Relaxed structures from a DFT study of the ligand transfer F* + HCl → Cl* + HF, which hands Cl to the added Hf atom (originally bonded to 6 F) on HfF4(100) with one added HfF4 unit

They can include metastable forms and reference structures, such as a clean host or a free molecule. Learned potentials proposed many of the starting structures, and made any amorphous part.

A slab (ClF132HHf33), relaxed in r2SCAN+rVV10 with the first 54 atoms held:
167
Lattice="12.5099 0 0 -3.1301 12.1119 0 0 0 30" pbc="T T F"
F 6.862 3.337 6
F -0.847 4.198 6.009
F -0.958 9.393 6
F 3.844 10.254 6.009
F 12.185 1.041 6.611
F 3.534 3.062 6.595
F 4.365 7.097 6.611
F 8.224 9.118 6.595
F 9.27 5.714 6.898
F 1.45 11.769 6.898
F 7.005 0.626 7.086
F -0.815 6.682 7.086
F 9.272 3.13 7.294
F 1.452 9.186 7.294
Hf 7.364 2.529 7.61
Hf 10.753 4.718 7.566
Hf -0.456 8.585 7.61
Hf 2.933 10.774 7.566
F 1.586 2.205 8.095
F 6.276 8.261 8.095
F 4.196 5.037 8.199
F 8.885 11.093 8.199
F 5.468 2.561 8.308
F 10.158 8.617 8.308
F 11.482 2.902 8.389
F 3.661 8.958 8.389
Hf -0.117 1.059 8.47
Hf 3.429 3.119 8.461
Hf 4.573 7.115 8.47
Hf 8.118 9.175 8.461
F 7.421 4.031 8.985
F -0.319 5.206 9.028
F -0.399 10.087 8.985
F 4.371 11.262 9.028
F 1.973 4.347 9.243
F 6.662 10.404 9.243
F 10.512 0.708 9.254
F 3.602 1.217 9.28
F 8.157 1.512 9.276
F 6.129 6.044 9.302
F 2.691 6.764 9.254
F 8.292 7.274 9.28
F 0.337 7.568 9.277
F -1.691 12.1 9.302
F 9.638 5.04 9.384
F 1.818 11.096 9.384
F 0.243 1.979 10.409
F 4.248 3.604 10.396
Hf 7.881 5.522 10.368
Hf 1.084 5.927 10.354
F 4.932 8.034 10.409
F 8.938 9.661 10.396
Hf 0.06 11.578 10.368
Hf 5.774 11.983 10.354
F 7.176 0.329 11.428
F 6.287 4.594 11.42
F 2.772 5.393 11.432
F -0.669 6.374 11.407
F 0.845 9.939 11.416
F 5.284 10.255 11.446
F -1.525 10.653 11.408
F 7.446 11.445 11.423
F 4.669 0.396 11.492
F 2.287 0.93 11.51
F 9.451 1.522 11.511
F 8.676 3.91 11.453
F 0.611 4.204 11.474
F 9.346 6.43 11.533
F 6.974 6.971 11.519
F 1.629 7.558 11.52
F -0.018 0.387 12.295
Hf 0.913 2.268 12.335
Hf 4.387 4.42 12.319
F 4.694 6.436 12.346
Hf 5.609 8.327 12.331
F 7.475 9.129 12.345
Hf 9.072 10.481 12.299
F 2.792 3.077 12.383
F 5.19 2.572 12.738
F 3.614 8.6 12.721
F 9.859 8.624 12.731
F 11.436 2.584 12.762
F 2.562 10.799 12.962
Hf 5.968 0.701 13.124
F 7.56 2.055 13.145
Hf 9.421 2.867 13.123
F 10.335 4.76 13.132
Hf 10.657 6.778 13.138
F -0.261 8.138 13.097
Hf 1.622 8.937 13.088
F -0.15 5.766 13.849
F 4.043 0.527 13.949
F 8.04 4.237 13.935
F 5.658 4.766 13.947
F 5.595 9.676 13.922
F 0.324 10.29 13.921
F -2.124 10.82 13.886
F 9.738 0.94 13.988
F 1.563 1.17 13.985
F 0.962 3.575 14.001
F 3.157 4.898 14.025
F 8.726 6.611 14.04
F 6.302 7.276 14.034
F 7.886 10.927 13.97
F 4.446 11.822 14.008
F 1.908 7.107 14.074
F 2.475 9.396 15.008
Hf -0.667 11.719 15.046
F 6.085 1.413 15.087
F 10.034 3.159 15.058
Hf 1.404 5.289 15.075
Hf 7.15 5.687 15.092
F -1.688 7.477 15.068
Hf 6.158 11.304 15.094
F -1.002 9.847 15.962
F 2.839 1.304 16.149
F -0.255 4.376 16.073
F 6.994 9.678 16.054
F 8.405 0.773 16.196
F 6.706 3.857 16.16
F 8.822 5.146 16.195
F 5.39 6.029 16.174
F 0.431 6.718 16.156
F 4.542 10.45 16.189
F 1.081 11.317 16.158
F -2.309 11.971 16.259
F 2.191 3.858 16.411
F 2.81 6.271 16.355
F 7.537 7.222 16.449
F 7.577 12.059 16.388
Hf 2.602 10.199 16.919
Hf 6.953 1.982 16.989
Hf 10.435 4.091 16.98
F 1.078 8.837 16.987
F 11.307 2.211 17.06
Hf -0.907 8.05 17.07
F 4.916 2.324 17.186
F 10.75 6.12 17.244
F 9.627 8.456 17.274
F 6.285 0.021 17.356
F 8.753 2.933 17.377
F 3.614 8.492 17.528
Hf 3.016 2.577 17.844
Hf 4.169 6.517 17.827
Hf 12.094 0.468 17.882
F 1.048 1.999 17.923
Hf 7.566 8.737 17.912
F 4.08 4.511 17.991
F 8.55 10.553 18.135
F 5.928 7.23 18.396
F -0.85 9.657 18.465
F 6.085 9.777 18.524
F 3.39 0.689 18.593
F -0.166 7.277 18.728
F 1.746 10.514 18.693
F 10.706 4.058 18.834
F 6.841 2.112 18.858
F -1.999 11.905 19.029
F 10.99 0.829 19.35
F 3.201 6.584 19.433
F 8.241 8.005 19.509
F 2.744 3.059 19.639
Hf -0.162 11.099 19.834
H 0.349 8.011 19.899
Cl 0.76 8.817 20.905
F 1.129 11.919 20.934
F -1.363 10.899 21.26

A slab (ClF132HHf33), relaxed in r2SCAN+rVV10 with the first 54 atoms held:
167
Lattice="12.5099 0 0 -3.1301 12.1119 0 0 0 30" pbc="T T F"
F 6.862 3.337 6
F -0.847 4.198 6.009
F -0.958 9.393 6
F 3.844 10.254 6.009
F 12.185 1.041 6.611
F 3.534 3.062 6.595
F 4.365 7.097 6.611
F 8.224 9.118 6.595
F 9.27 5.714 6.898
F 1.45 11.769 6.898
F 7.005 0.626 7.086
F -0.815 6.682 7.086
F 9.272 3.13 7.294
F 1.452 9.186 7.294
Hf 7.364 2.529 7.61
Hf 10.753 4.718 7.566
Hf -0.456 8.585 7.61
Hf 2.933 10.774 7.566
F 1.586 2.205 8.095
F 6.276 8.261 8.095
F 4.196 5.037 8.199
F 8.885 11.093 8.199
F 5.468 2.561 8.308
F 10.158 8.617 8.308
F 11.482 2.902 8.389
F 3.661 8.958 8.389
Hf -0.117 1.059 8.47
Hf 3.429 3.119 8.461
Hf 4.573 7.115 8.47
Hf 8.118 9.175 8.461
F 7.421 4.031 8.985
F -0.319 5.206 9.028
F -0.399 10.087 8.985
F 4.371 11.262 9.028
F 1.973 4.347 9.243
F 6.662 10.404 9.243
F 10.512 0.708 9.254
F 3.602 1.217 9.28
F 8.157 1.512 9.276
F 6.129 6.044 9.302
F 2.691 6.764 9.254
F 8.292 7.274 9.28
F 0.337 7.568 9.277
F -1.691 12.1 9.302
F 9.638 5.04 9.384
F 1.818 11.096 9.384
F 0.243 1.979 10.409
F 4.248 3.604 10.396
Hf 7.881 5.522 10.368
Hf 1.084 5.927 10.354
F 4.932 8.034 10.409
F 8.938 9.661 10.396
Hf 0.06 11.578 10.368
Hf 5.774 11.983 10.354
F 7.175 0.331 11.425
F 6.29 4.59 11.42
F 2.772 5.389 11.431
F -0.668 6.381 11.4
F 0.839 9.927 11.398
F 5.285 10.256 11.448
F -1.528 10.655 11.407
F 7.448 11.446 11.421
F 4.659 0.4 11.499
F 2.284 0.93 11.512
F 9.454 1.522 11.511
F 8.684 3.913 11.459
F 0.612 4.201 11.473
F 9.348 6.425 11.529
F 6.976 6.971 11.52
F 1.63 7.551 11.53
F -0.02 0.392 12.304
Hf 0.914 2.268 12.338
Hf 4.389 4.419 12.318
F 4.697 6.432 12.335
Hf 5.609 8.326 12.331
F 7.473 9.13 12.346
Hf 9.07 10.482 12.298
F 2.797 3.075 12.389
F 5.195 2.572 12.737
F 3.616 8.592 12.722
F 9.856 8.625 12.733
F 11.436 2.586 12.769
F 2.574 10.798 12.912
Hf 5.97 0.699 13.124
F 7.564 2.046 13.14
Hf 9.421 2.865 13.127
Hf 10.658 6.78 13.138
F -0.263 8.151 13.11
Hf 1.624 8.947 13.078
F 10.337 4.762 13.162
F -0.116 5.772 13.805
F 8.034 4.226 13.937
F 5.654 4.766 13.95
F 5.593 9.679 13.923
F 0.337 10.324 13.883
F -2.129 10.828 13.88
F 4.063 0.536 13.982
F 9.726 0.927 13.987
F 1.575 1.169 13.996
F 0.969 3.571 13.998
F 3.151 4.918 14.018
F 8.698 6.61 14.012
F 6.283 7.278 14.039
F 7.884 10.925 13.972
F 4.427 11.813 14.032
F 1.91 7.145 14.108
F 2.505 9.46 14.981
Hf -0.67 11.701 15.048
F 6.103 1.431 15.088
F 10.019 3.136 15.069
Hf 1.397 5.301 15.063
Hf 7.155 5.689 15.086
F -1.705 7.409 15.062
Hf 6.158 11.297 15.1
F -0.999 9.815 15.884
F -0.27 4.366 16.036
F 7.001 9.676 16.054
F 8.405 0.762 16.213
F 2.83 1.29 16.194
F 6.713 3.861 16.167
F 8.83 5.143 16.182
F 5.396 6.026 16.18
F 0.419 6.686 16.171
F 4.551 10.443 16.214
F 1.06 11.312 16.182
F -2.297 11.95 16.284
F 2.176 3.847 16.391
F 2.805 6.259 16.369
F 7.554 7.222 16.441
F 7.579 12.06 16.392
F 1.111 8.812 16.905
Hf 2.599 10.191 16.91
Hf 6.956 1.985 16.982
Hf 10.44 4.092 16.979
F 11.334 2.207 17.057
F 4.906 2.334 17.145
Hf -0.885 8.05 17.105
F 10.752 6.101 17.269
F 9.644 8.473 17.299
F 6.263 0.02 17.364
F 8.752 2.929 17.388
F 3.61 8.489 17.548
Hf 3.023 2.608 17.811
Hf 4.18 6.526 17.825
Hf 12.093 0.464 17.887
Hf 7.584 8.73 17.914
F 1.072 1.99 17.961
F 4.073 4.502 17.969
F 8.54 10.561 18.147
F -0.756 9.811 18.332
F 5.946 7.227 18.381
F 6.095 9.767 18.522
F 3.453 0.799 18.703
F 1.701 10.459 18.687
F 10.726 4.02 18.831
F -0.214 7.412 18.752
F 6.797 2.129 18.851
F -2.018 11.892 19.063
F 11.023 0.846 19.376
F 3.304 6.538 19.48
F 8.234 8 19.52
F 2.712 3.141 19.636
Hf -0.142 11.118 19.804
H 2.316 2.021 20.854
F -1.111 10.056 21.007
F 1.307 11.345 20.992
Cl 2.072 0.956 21.578

A slab (ClF132HHf33), relaxed in r2SCAN+rVV10 with the first 54 atoms held:
167
Lattice="12.5099 0 0 -3.1301 12.1119 0 0 0 30" pbc="T T F"
F 6.862 3.337 6
F -0.847 4.198 6.009
F -0.958 9.393 6
F 3.844 10.254 6.009
F 12.185 1.041 6.611
F 3.534 3.062 6.595
F 4.365 7.097 6.611
F 8.224 9.118 6.595
F 9.27 5.714 6.898
F 1.45 11.769 6.898
F 7.005 0.626 7.086
F -0.815 6.682 7.086
F 9.272 3.13 7.294
F 1.452 9.186 7.294
Hf 7.364 2.529 7.61
Hf 10.753 4.718 7.566
Hf -0.456 8.585 7.61
Hf 2.933 10.774 7.566
F 1.586 2.205 8.095
F 6.276 8.261 8.095
F 4.196 5.037 8.199
F 8.885 11.093 8.199
F 5.468 2.561 8.308
F 10.158 8.617 8.308
F 11.482 2.902 8.389
F 3.661 8.958 8.389
Hf -0.117 1.059 8.47
Hf 3.429 3.119 8.461
Hf 4.573 7.115 8.47
Hf 8.118 9.175 8.461
F 7.421 4.031 8.985
F -0.319 5.206 9.028
F -0.399 10.087 8.985
F 4.371 11.262 9.028
F 1.973 4.347 9.243
F 6.662 10.404 9.243
F 10.512 0.708 9.254
F 3.602 1.217 9.28
F 8.157 1.512 9.276
F 6.129 6.044 9.302
F 2.691 6.764 9.254
F 8.292 7.274 9.28
F 0.337 7.568 9.277
F -1.691 12.1 9.302
F 9.638 5.04 9.384
F 1.818 11.096 9.384
F 0.243 1.979 10.409
F 4.248 3.604 10.396
Hf 7.881 5.522 10.368
Hf 1.084 5.927 10.354
F 4.932 8.034 10.409
F 8.938 9.661 10.396
Hf 0.06 11.578 10.368
Hf 5.774 11.983 10.354
F 7.174 0.332 11.422
F 6.291 4.59 11.42
F 2.771 5.387 11.43
F -0.666 6.388 11.4
F 0.846 9.916 11.382
F 5.282 10.256 11.448
F -1.524 10.655 11.413
F 7.446 11.443 11.422
F 4.655 0.395 11.505
F 2.284 0.932 11.511
F 9.456 1.521 11.514
F 8.685 3.915 11.463
F 0.61 4.202 11.473
F 9.352 6.427 11.523
F 6.977 6.972 11.519
F 1.628 7.547 11.536
F -0.023 0.392 12.296
Hf 0.914 2.268 12.338
Hf 4.389 4.419 12.317
F 4.698 6.431 12.332
Hf 5.608 8.327 12.331
F 7.472 9.13 12.346
Hf 9.069 10.482 12.299
F 2.797 3.075 12.392
F 5.198 2.571 12.732
F 3.615 8.588 12.733
F 9.857 8.626 12.739
F 11.437 2.584 12.773
F 2.588 10.796 12.904
Hf 5.973 0.7 13.123
F 7.566 2.044 13.132
Hf 9.423 2.864 13.131
Hf 10.656 6.777 13.133
F -0.266 8.157 13.131
Hf 1.62 8.952 13.073
F 10.337 4.761 13.162
F -0.111 5.771 13.799
F 0.336 10.366 13.825
F 8.034 4.216 13.947
F 5.655 4.764 13.948
F 5.593 9.681 13.925
F -2.147 10.838 13.888
F 4.08 0.549 13.997
F 9.723 0.93 13.998
F 1.569 1.16 13.993
F 0.971 3.569 14.001
F 3.15 4.924 14.018
F 8.687 6.604 13.994
F 6.283 7.281 14.035
F 7.876 10.926 13.97
F 4.429 11.816 14.036
F 1.906 7.154 14.114
F 2.477 9.475 14.987
Hf -0.664 11.7 15.044
F 6.12 1.438 15.088
F 10.024 3.135 15.072
Hf 1.396 5.304 15.064
Hf 7.155 5.69 15.083
F -1.725 7.367 15.064
Hf 6.156 11.299 15.104
F -0.961 9.754 15.792
F -0.279 4.367 16.035
F 6.996 9.681 16.063
F 8.408 0.748 16.238
F 2.824 1.295 16.164
F 6.706 3.872 16.181
F 8.835 5.15 16.178
F 5.396 6.054 16.158
F 0.414 6.685 16.179
F 4.539 10.436 16.208
F 1.041 11.297 16.2
F -2.253 11.881 16.341
F 2.163 3.863 16.4
F 2.803 6.273 16.368
F 7.559 7.226 16.435
F 7.602 12.06 16.384
F 1.125 8.796 16.936
Hf 2.595 10.184 16.918
Hf 6.952 1.985 16.985
Hf 10.436 4.096 16.984
F 11.32 2.203 17.083
Hf -0.896 8.059 17.081
F 4.911 2.316 17.156
F 10.756 6.104 17.288
F 9.636 8.493 17.268
F 6.253 0.01 17.368
F 8.745 2.934 17.381
F 3.617 8.497 17.562
Hf 3.019 2.616 17.815
Hf 4.188 6.523 17.817
Hf 12.099 0.46 17.893
F 1.07 1.953 17.941
F 4.119 4.511 17.923
Hf 7.583 8.728 17.913
F -0.777 9.898 18.21
F 8.541 10.56 18.161
F 5.957 7.227 18.377
F 6.1 9.767 18.532
F 3.426 0.786 18.666
F 1.69 10.45 18.719
F 10.694 4.024 18.841
F -0.285 7.502 18.778
F 6.811 2.109 18.858
F -2.039 11.886 19.16
F 11.052 0.834 19.402
F 3.317 6.528 19.474
F 8.252 8.002 19.514
F 2.7 3.197 19.578
Hf -0.145 11.106 19.753
F -0.927 9.862 20.918
F 1.26 11.553 20.964
Cl 1.949 0.82 21.659
H 3.066 0.797 22.296

A slab (ClF131Hf33), relaxed in r2SCAN+rVV10 with the first 54 atoms held:
165
Lattice="12.5099 0 0 -3.1301 12.1119 0 0 0 30" pbc="T T F"
F 6.862 3.337 6
F -0.847 4.198 6.009
F -0.958 9.393 6
F 3.844 10.254 6.009
F 12.185 1.041 6.611
F 3.534 3.062 6.595
F 4.365 7.097 6.611
F 8.224 9.118 6.595
F 9.27 5.714 6.898
F 1.45 11.769 6.898
F 7.005 0.626 7.086
F -0.815 6.682 7.086
F 9.272 3.13 7.294
F 1.452 9.186 7.294
Hf 7.364 2.529 7.61
Hf 10.753 4.718 7.566
Hf -0.456 8.585 7.61
Hf 2.933 10.774 7.566
F 1.586 2.205 8.095
F 6.276 8.261 8.095
F 4.196 5.037 8.199
F 8.885 11.093 8.199
F 5.468 2.561 8.308
F 10.158 8.617 8.308
F 11.482 2.902 8.389
F 3.661 8.958 8.389
Hf -0.117 1.059 8.47
Hf 3.429 3.119 8.461
Hf 4.573 7.115 8.47
Hf 8.118 9.175 8.461
F 7.421 4.031 8.985
F -0.319 5.206 9.028
F -0.399 10.087 8.985
F 4.371 11.262 9.028
F 1.973 4.347 9.243
F 6.662 10.404 9.243
F 10.512 0.708 9.254
F 3.602 1.217 9.28
F 8.157 1.512 9.276
F 6.129 6.044 9.302
F 2.691 6.764 9.254
F 8.292 7.274 9.28
F 0.337 7.568 9.277
F -1.691 12.1 9.302
F 9.638 5.04 9.384
F 1.818 11.096 9.384
F 0.243 1.979 10.409
F 4.248 3.604 10.396
Hf 7.881 5.522 10.368
Hf 1.084 5.927 10.354
F 4.932 8.034 10.409
F 8.938 9.661 10.396
Hf 0.06 11.578 10.368
Hf 5.774 11.983 10.354
F 7.173 0.335 11.42
F 6.291 4.59 11.42
F 2.769 5.385 11.432
F -0.666 6.397 11.398
F 0.863 9.909 11.368
F 5.278 10.254 11.45
F -1.517 10.652 11.421
F 7.44 11.437 11.422
F 4.658 0.384 11.509
F 2.286 0.936 11.505
F 9.457 1.517 11.521
F 8.684 3.913 11.461
F 0.606 4.204 11.472
F 9.351 6.43 11.518
F 6.974 6.97 11.521
F 1.626 7.547 11.539
F -0.025 0.388 12.273
Hf 0.913 2.27 12.334
Hf 4.389 4.418 12.319
F 4.695 6.429 12.33
Hf 5.606 8.325 12.334
F 7.472 9.126 12.347
Hf 9.068 10.482 12.298
F 2.798 3.074 12.394
F 5.203 2.569 12.73
F 3.613 8.589 12.744
F 9.859 8.628 12.738
F 11.439 2.581 12.775
F 2.599 10.794 12.928
Hf 5.979 0.7 13.126
F 7.567 2.049 13.139
Hf 9.425 2.866 13.132
F 10.34 4.76 13.149
Hf 10.653 6.776 13.128
F -0.267 8.163 13.147
Hf 1.614 8.956 13.071
F -0.11 5.773 13.792
F 0.324 10.407 13.763
F 8.039 4.22 13.944
F 5.655 4.759 13.949
F 5.595 9.677 13.93
F -2.169 10.843 13.905
F 4.089 0.564 13.992
F 9.731 0.943 14.017
F 1.546 1.146 13.97
F 0.975 3.572 14.003
F 3.152 4.922 14.024
F 8.677 6.602 13.986
F 6.271 7.274 14.04
F 7.865 10.928 13.963
F 4.457 11.822 14.018
F 1.912 7.151 14.1
F 2.416 9.464 15.02
Hf -0.658 11.707 15.027
F 6.139 1.401 15.105
F 10.03 3.151 15.07
Hf 1.397 5.316 15.061
Hf 7.155 5.686 15.086
F -1.742 7.342 15.059
Hf 6.159 11.299 15.104
F -0.907 9.716 15.715
F 2.821 1.368 16.05
F -0.281 4.39 16.029
F 6.982 9.684 16.068
F 6.724 3.848 16.171
F 8.833 5.154 16.187
F 5.399 6.02 16.178
F 0.421 6.725 16.164
F 4.501 10.43 16.186
F 1.039 11.308 16.199
F 8.424 0.719 16.271
F 2.143 3.893 16.418
F 2.808 6.3 16.361
F 7.539 7.226 16.432
F -2.184 11.86 16.397
F 7.646 12.047 16.37
Hf 2.58 10.19 16.942
Hf 6.97 1.975 17
Hf 10.443 4.099 16.985
F 1.112 8.82 17.035
F 11.33 2.199 17.068
Hf -0.924 8.071 17.058
F 4.933 2.319 17.158
F 9.603 8.494 17.194
F 10.76 6.107 17.288
F 8.76 2.928 17.381
F 3.122 12.11 17.41
F 3.607 8.512 17.591
Hf 3.027 2.589 17.774
Hf 4.182 6.523 17.821
Hf 12.103 0.462 17.904
F 1.068 1.942 17.927
F 4.087 4.511 17.934
Hf 7.585 8.735 17.911
F -0.897 9.95 18.109
F 8.592 10.556 18.168
F 3.363 0.663 18.394
F 5.942 7.264 18.371
F 6.13 9.808 18.538
F 10.722 4.017 18.836
F -0.363 7.566 18.786
F 1.654 10.496 18.801
F 6.833 2.104 18.868
F 10.959 0.807 19.34
F -2.051 11.946 19.314
F 3.314 6.529 19.477
F 8.28 7.987 19.488
F 2.795 3.017 19.586
Hf -0.195 11.109 19.674
F -0.797 9.757 20.817
Cl 3.909 0.27 21.364
